Relaxed surfaces of Ag2MoBr6 (P-31c)

Miller indices refer to the conventional cell with roughly a = 6.8 Å, c = 12.3 Å. A slab's termination, or an adsorbate's site, needn't be the most stable one. Unless it was free, the lattice is the bulk crystal's, which may come from another functional.

A (0001) slab (4 Ag, 12 Br and 2 Mo atoms, net moment 4 μB), relaxed in r2SCAN+rVV10 with the first 12 atoms held:
18
Lattice="6.8067 0 0 -3.4033 5.8948 0 0 0 25.0893" pbc="T T F"
Br 1.025 2.131 6.077
Br -2.071 3.942 6.077
Br 1.046 5.717 6.077
Ag 3.403 1.965 7.445
Mo 0 3.93 7.488
Br -1.062 2.128 9.008
Br 2.091 3.911 9.008
Br -1.029 5.75 9.008
Ag 0 0 10.533
Br 4.433 0.145 12.057
Br 1.312 1.984 12.057
Br 4.465 3.766 12.057
Mo 3.403 1.965 13.61
Ag 0 0 13.741
Ag 0 3.93 13.676
Br 2.388 0.172 15.147
Br 5.464 1.983 15.147
Br 2.358 3.741 15.147

A (0001) slab with CO added as an adsorbate (4 Ag, 12 Br, 1 C, 2 Mo and 1 O atoms, net moment 4 μB), relaxed in r2SCAN+rVV10 with the first 10 atoms held:
20
Lattice="6.8067 0 0 -3.4033 5.8948 0 0 0 25.0893" pbc="T T F"
Br 2.429 0.16 7.484
Br 5.454 2.024 7.484
Br 2.327 3.712 7.484
Ag 0 0 8.755
Mo 3.403 1.965 9.048
Ag 0 3.93 9.048
Br 4.433 0.145 10.533
Br 1.312 1.984 10.533
Br 4.465 3.766 10.533
Ag 0 0 12.057
Br -0.928 2.183 13.564
Br 1.966 3.999 13.567
Br -1.05 5.596 13.565
Ag 3.399 1.96 14.532
Mo -0.006 3.923 15.357
Br 4.574 0.08 16.318
Br 1.18 1.872 16.309
Br 4.432 3.922 16.31
C -0.007 3.915 17.409
O -0.007 3.912 18.547

A (0001) slab with CO added as an adsorbate (4 Ag, 12 Br, 1 C, 2 Mo and 1 O atoms, net moment 4 μB), relaxed in r2SCAN+rVV10 with the first 10 atoms held:
20
Lattice="6.8067 0 0 -3.4033 5.8948 0 0 0 25.0893" pbc="T T F"
Br 2.429 0.16 7.484
Br 5.454 2.024 7.484
Br 2.327 3.712 7.484
Ag 0 0 8.755
Mo 3.403 1.965 9.048
Ag 0 3.93 9.048
Br 4.433 0.145 10.533
Br 1.312 1.984 10.533
Br 4.465 3.766 10.533
Ag 0 0 12.057
Br -1.085 2.134 13.564
Br 2.082 3.891 13.573
Br -1.004 5.752 13.561
Mo -0.006 3.922 15.094
Ag 3.403 1.942 15.15
Br 1.005 2.101 16.484
Br -2.097 3.959 16.475
Br 1.037 5.69 16.53
C -0.632 2.85 19.495
O -0.099 3.82 19.709

A (0001) slab with CO added as an adsorbate (4 Ag, 12 Br, 1 C, 2 Mo and 1 O atoms, net moment 4 μB), relaxed in r2SCAN+rVV10 with the first 12 atoms held:
20
Lattice="6.8067 0 0 -3.4033 5.8948 0 0 0 25.0893" pbc="T T F"
Br 1.025 2.131 6.077
Br -2.071 3.942 6.077
Br 1.046 5.717 6.077
Ag 3.403 1.965 7.445
Mo 0 3.93 7.488
Br -1.062 2.128 9.008
Br 2.091 3.911 9.008
Br -1.029 5.75 9.008
Ag 0 0 10.533
Br 4.433 0.145 12.057
Br 1.312 1.984 12.057
Br 4.465 3.766 12.057
Mo 3.403 1.963 13.611
Ag 0.02 0 13.749
Ag -0.007 3.944 13.674
Br 5.471 1.984 15.138
Br 2.351 3.743 15.139
Br 2.4 0.182 15.166
O -2.164 4.178 18.173
C 4.099 3.196 18.275

A (0001) slab (4 Ag, 12 Br and 2 Mo atoms, net moment 4 μB), relaxed in r2SCAN+rVV10 with the first 10 atoms held:
18
Lattice="6.8067 0 0 -3.4033 5.8948 0 0 0 25.0893" pbc="T T F"
Br 2.429 0.16 7.484
Br 5.454 2.024 7.484
Br 2.327 3.712 7.484
Ag 0 0 8.755
Mo 3.403 1.965 9.048
Ag 0 3.93 9.048
Br 4.433 0.145 10.533
Br 1.312 1.984 10.533
Br 4.465 3.766 10.533
Ag 0 0 12.057
Br -1.078 2.134 13.587
Br 2.085 3.896 13.585
Br -1.019 5.755 13.589
Mo -0.002 3.927 15.107
Ag 3.402 1.964 15.178
Br 1.02 2.129 16.523
Br -2.071 3.942 16.526
Br 1.043 5.709 16.527
